Computed properties of Ti2Ru7 (Fmmm)

Ti2Ru7 was modelled from Ti2Co7 (C2/m; itself a constructed crystal) by replacing Co by Ru.

Method
The DFT code relaxed the cell in r2SCAN, with the DFT code's soft PAW datasets, plane waves to 500 eV, Gaussian smearing of 0.1 eV. A copy was also relaxed with PBEsol and the machine-learned potential SevenNet-l3i5.

Computing times, on virtual CPUs of a shared AMD EPYC server
Method | k-points | One run
r2SCAN | 9×9×9 | 1.9 min on 1 CPU
PBEsol | 9×9×9 | 63 s on 1 CPU
r2SCAN+rVV10 | 9×9×9 | 1.8 min on 2 CPUs
SevenNet-l3i5 | n/a | under 1 s on 1 CPU
One run is the wall time to compute the 9-atom cell from scratch, at fixed geometry with those k-points, plus any analysis of its bands, orbitals and charges, which differs between methods.

A machine-learned potential finds that this structure, once disturbed, distorts and gains at least 8 meV per atom. The density of states is a broadened average over interpolated bands, and can be 20% or more from the value at the Fermi level itself.

Structure
The crystal is orthorhombic (Fmmm). Its primitive cell in extended XYZ format, in Å:
9
Lattice="2.318 -4.5283 -0.0303 2.318 4.5283 -0.0303 -2.2366 0 6.2649" pbc="T T T"
Ti 0.061 0 4.637
Ti 2.339 0 1.567
Ru 0 0 0
Ru 1.159 2.264 -0.015
Ru 1.159 -2.264 -0.015
Ru 0.03 1.357 2.275
Ru 2.37 -1.357 3.929
Ru 2.37 1.357 3.929
Ru 0.03 -1.357 2.275

Stability
At 0 K, PBEsol finds it unstable, with imaginary vibration at the zone centre (down to 75i cm⁻¹).

Properties
Method | Formation energy (eV/atom) | Volume per atom (Å³) | Density of states at E_F (states/eV per atom) | Highest phonon at Γ (cm⁻¹)
r2SCAN | −0.020 | 14.55 | 1.20 | n/a
PBEsol | 0.017 | 14.33 | 1.26 | 369
SevenNet-l3i5 | −0.108 | 14.97 | n/a | 284

It has no band gap in r2SCAN, and the states at the Fermi level are mainly Ru d. The hybrid HSE06 in a DFT program has no result, as its electronic state failed the program's own checks.